Relaxed structures: Cd(0001) on YVO4(110) (zircon structure)

The metal film is strained to fit the substrate, and the learned potential PET-MAD placed it. DFT then relaxed the substrate's upper half and the film's two nearest planes, with the rest of the film rigid.

The interface (52 Cd, 48 O, 12 V and 12 Y atoms), relaxed in r2SCAN+rVV10:
124
Lattice="-8.5233 5.3203 0 -0.7199 -10.6407 0 0 0 32.1842" pbc="T T F"
O -6.303 -6.769 5.501
O -6.264 -3.868 5.5
O -0.342 -3.868 5.5
O -8.904 -1.449 5.501
O -2.982 -1.449 5.501
O -2.943 1.452 5.5
V -6.285 -5.318 6.372
V -0.363 -5.318 6.372
V -2.964 0.002 6.372
Y -2.022 -7.979 6.578
Y -4.623 -2.659 6.578
Y -7.224 2.661 6.578
O -7.711 -5.681 7.323
O -1.789 -5.681 7.323
O -4.861 -4.957 7.325
O -4.39 -0.36 7.323
O -7.462 0.364 7.325
O -1.539 0.364 7.325
O -3.599 -7.559 8.085
O -8.97 -3.08 8.087
O -3.048 -3.08 8.087
O -6.2 -2.239 8.085
O -0.277 -2.239 8.085
O -5.649 2.24 8.087
Y -3.323 -5.32 8.95
Y -5.924 0 8.95
Y -0.002 0 8.95
V -7.584 -2.66 9
V -1.662 -2.66 9
V -4.263 2.66 9
O -5.191 -6.565 9.915
O -7.373 -4.075 9.915
O -1.451 -4.075 9.915
O -7.792 -1.245 9.915
O -1.87 -1.245 9.915
O -4.052 1.245 9.915
O -1.817 -9.391 10.551
O -2.228 -6.561 10.567
O -4.414 -4.081 10.561
O -4.823 -1.254 10.55
O -7.021 1.243 10.581
O -7.434 4.073 10.575
V -2.016 -7.979 11.48
Y -6.285 -5.324 11.512
Y -0.361 -5.321 11.52
V -4.622 -2.666 11.479
Y -2.958 -0.002 11.491
V -7.231 2.659 11.501
O -3.392 -8.418 12.418
O -0.622 -7.55 12.395
O -6.015 -3.099 12.396
O -3.243 -2.232 12.415
O -8.611 2.227 12.439
O -5.851 3.09 12.435
O -4.732 -5.711 13.141
O -1.417 -0.396 13.124
O -4.513 0.386 13.105
O -7.825 -4.939 13.174
O -1.899 -4.949 13.173
O -7.342 -0.394 13.187
Y -7.578 -2.666 13.888
Y -1.682 -2.663 13.909
Y -4.251 2.653 13.893
V -0.747 -10.613 14.072
V -3.328 -5.33 14.095
V -5.889 -0.036 14.069
O -0.795 -9.134 14.943
O -5.813 -1.51 14.945
O -3.336 -6.781 15.007
O -3.368 -3.882 14.981
O -5.879 1.365 15.044
O -8.546 3.95 15.045
Cd -4.874 -2.004 17.189
Cd -1.184 -8.567 17.297
Cd -5.369 0.918 17.447
Cd -3.854 -7.662 17.494
Cd -8.508 4.494 17.539
Cd -2.682 0.066 17.638
Cd -4.365 -4.798 17.843
Cd -1.681 -5.71 17.854
Cd -7.073 -4.051 17.905
Cd -2.221 -2.801 17.885
Cd -7.507 -1.182 17.913
Cd -6.53 -6.902 17.957
Cd -8.038 1.672 17.979
Cd -2.763 -8.978 20.41
Cd -4.239 -0.388 20.429
Cd -3.268 -6.133 20.641
Cd -6.418 -2.424 20.597
Cd -0.593 -6.955 20.71
Cd -5.94 -5.291 20.668
Cd -8.634 -4.482 20.716
Cd -1.078 -4.074 20.724
Cd -3.752 -3.236 20.725
Cd -1.561 -1.185 20.651
Cd -6.9 0.423 20.736
Cd -4.708 2.456 20.725
Cd -7.401 3.297 20.669
Cd -1.181 -8.597 23.497
Cd -3.859 -7.779 23.497
Cd -6.537 -6.96 23.497
Cd -1.67 -5.733 23.497
Cd -4.348 -4.914 23.497
Cd -7.026 -4.096 23.497
Cd -2.16 -2.868 23.497
Cd -4.838 -2.049 23.497
Cd -7.516 -1.231 23.497
Cd -2.649 -0.003 23.497
Cd -5.327 0.816 23.497
Cd -8.005 1.634 23.497
Cd -8.495 4.499 23.497
Cd -2.803 -9.007 26.283
Cd -0.614 -6.96 26.283
Cd -3.292 -6.142 26.283
Cd -5.97 -5.323 26.283
Cd -8.648 -4.505 26.283
Cd -1.104 -4.096 26.283
Cd -3.782 -3.277 26.283
Cd -6.46 -2.459 26.283
Cd -1.593 -1.231 26.283
Cd -4.271 -0.412 26.283
Cd -6.949 0.406 26.283
Cd -4.761 2.453 26.283
Cd -7.439 3.271 26.283

The strained film alone (52 Cd atoms), relaxed in r2SCAN+rVV10:
52
Lattice="-8.5233 5.3203 0 -0.7199 -10.6407 0 0 0 32.1842" pbc="T T F"
Cd -4.849 -2.019 17.638
Cd -1.19 -8.577 17.694
Cd -5.334 0.849 17.743
Cd -3.861 -7.743 17.756
Cd -1.678 -5.707 17.83
Cd -4.354 -4.877 17.834
Cd -2.172 -2.844 17.844
Cd -2.659 0.025 17.798
Cd -8.504 4.52 17.759
Cd -6.543 -6.929 17.875
Cd -7.033 -4.07 17.874
Cd -7.527 -1.202 17.887
Cd -8.019 1.661 17.874
Cd -2.772 -8.968 20.647
Cd -0.587 -6.931 20.696
Cd -3.262 -6.107 20.682
Cd -5.939 -5.284 20.685
Cd -8.621 -4.468 20.697
Cd -1.076 -4.06 20.71
Cd -3.753 -3.236 20.689
Cd -6.423 -2.417 20.667
Cd -1.56 -1.19 20.659
Cd -4.24 -0.375 20.656
Cd -6.916 0.444 20.696
Cd -4.729 2.487 20.697
Cd -7.409 3.309 20.684
Cd -1.181 -8.597 23.497
Cd -3.859 -7.779 23.497
Cd -6.537 -6.96 23.497
Cd -1.67 -5.733 23.497
Cd -4.348 -4.914 23.497
Cd -7.026 -4.096 23.497
Cd -2.16 -2.868 23.497
Cd -4.838 -2.049 23.497
Cd -7.516 -1.231 23.497
Cd -2.649 -0.003 23.497
Cd -5.327 0.816 23.497
Cd -8.005 1.634 23.497
Cd -8.495 4.499 23.497
Cd -2.803 -9.007 26.283
Cd -0.614 -6.96 26.283
Cd -3.292 -6.142 26.283
Cd -5.97 -5.323 26.283
Cd -8.648 -4.505 26.283
Cd -1.104 -4.096 26.283
Cd -3.782 -3.277 26.283
Cd -6.46 -2.459 26.283
Cd -1.593 -1.231 26.283
Cd -4.271 -0.412 26.283
Cd -6.949 0.406 26.283
Cd -4.761 2.453 26.283
Cd -7.439 3.271 26.283

The substrate's slab alone (48 O, 12 V and 12 Y atoms), relaxed in r2SCAN+rVV10:
72
Lattice="-8.5233 5.3203 0 -0.7199 -10.6407 0 0 0 32.1842" pbc="T T F"
O -6.303 -6.769 5.501
O -6.264 -3.868 5.5
O -0.342 -3.868 5.5
O -8.904 -1.449 5.501
O -2.982 -1.449 5.501
O -2.943 1.452 5.5
V -6.285 -5.318 6.372
V -0.363 -5.318 6.372
V -2.964 0.002 6.372
Y -2.022 -7.979 6.578
Y -4.623 -2.659 6.578
Y -7.224 2.661 6.578
O -7.711 -5.681 7.323
O -1.789 -5.681 7.323
O -4.861 -4.957 7.326
O -4.39 -0.36 7.323
O -7.462 0.364 7.326
O -1.539 0.364 7.326
O -3.599 -7.559 8.085
O -8.97 -3.08 8.087
O -3.048 -3.08 8.087
O -6.2 -2.239 8.085
O -0.277 -2.239 8.085
O -5.649 2.24 8.087
Y -3.323 -5.32 8.95
Y -5.924 0 8.95
Y -0.002 0 8.95
V -7.584 -2.66 9
V -1.662 -2.66 9
V -4.263 2.66 9
O -5.191 -6.565 9.915
O -7.373 -4.075 9.915
O -1.451 -4.075 9.915
O -7.792 -1.245 9.915
O -1.87 -1.245 9.915
O -4.052 1.245 9.915
O -1.811 -9.396 10.573
O -2.23 -6.565 10.573
O -4.412 -4.075 10.573
O -4.831 -1.245 10.573
O -7.013 1.245 10.573
O -7.432 4.075 10.573
V -2.022 -7.981 11.488
Y -6.285 -5.32 11.537
Y -0.363 -5.32 11.537
V -4.623 -2.66 11.488
Y -2.964 0 11.537
V -7.224 2.66 11.488
O -3.408 -8.401 12.401
O -0.638 -7.559 12.403
O -6.009 -3.08 12.401
O -3.239 -2.238 12.403
O -8.61 2.24 12.401
O -5.84 3.082 12.403
O -4.752 -5.68 13.165
O -7.825 -4.957 13.157
O -1.903 -4.957 13.157
O -7.353 -0.36 13.165
O -1.431 -0.36 13.165
O -4.504 0.363 13.157
Y -7.585 -2.66 13.908
Y -1.662 -2.66 13.908
Y -4.263 2.661 13.908
V -3.324 -5.319 14.114
V -5.925 0.001 14.114
V -0.003 0.001 14.114
O -0.699 -9.191 14.987
O -3.341 -6.769 14.984
O -3.3 -3.87 14.987
O -5.942 -1.449 14.984
O -5.901 1.45 14.987
O -8.543 3.871 14.984

The strained film alone (52 Cd atoms), relaxed in r2SCAN+rVV10:
52
Lattice="-8.5233 5.3203 0 -0.7199 -10.6407 0 0 0 32.1842" pbc="T T F"
Cd -1.162 -8.634 17.027
Cd -3.84 -7.816 17.027
Cd -6.518 -6.997 17.027
Cd -1.651 -5.77 17.027
Cd -4.329 -4.951 17.027
Cd -7.007 -4.133 17.027
Cd -2.141 -2.905 17.027
Cd -4.819 -2.086 17.027
Cd -7.497 -1.268 17.027
Cd -2.63 -0.04 17.027
Cd -5.308 0.779 17.027
Cd -7.986 1.597 17.027
Cd -8.476 4.462 17.027
Cd -2.735 -8.999 19.928
Cd -0.547 -6.953 19.928
Cd -3.225 -6.134 19.928
Cd -5.903 -5.316 19.928
Cd -8.581 -4.497 19.928
Cd -1.036 -4.088 19.928
Cd -3.714 -3.27 19.928
Cd -6.392 -2.451 19.928
Cd -1.526 -1.223 19.928
Cd -4.204 -0.405 19.928
Cd -6.882 0.414 19.928
Cd -4.693 2.46 19.928
Cd -7.371 3.278 19.928
Cd -1.143 -8.628 22.774
Cd -3.821 -7.809 22.774
Cd -6.499 -6.991 22.774
Cd -1.633 -5.763 22.774
Cd -4.311 -4.944 22.774
Cd -6.989 -4.126 22.774
Cd -2.122 -2.898 22.774
Cd -4.8 -2.08 22.774
Cd -7.478 -1.261 22.774
Cd -2.612 -0.033 22.774
Cd -5.29 0.785 22.774
Cd -7.968 1.604 22.774
Cd -8.457 4.468 22.774
Cd -2.765 -9.037 25.56
Cd -0.577 -6.991 25.56
Cd -3.255 -6.172 25.56
Cd -5.933 -5.354 25.56
Cd -8.611 -4.535 25.56
Cd -1.067 -4.126 25.56
Cd -3.744 -3.307 25.56
Cd -6.422 -2.489 25.56
Cd -1.556 -1.261 25.56
Cd -4.234 -0.443 25.56
Cd -6.912 0.376 25.56
Cd -4.723 2.422 25.56
Cd -7.401 3.241 25.56
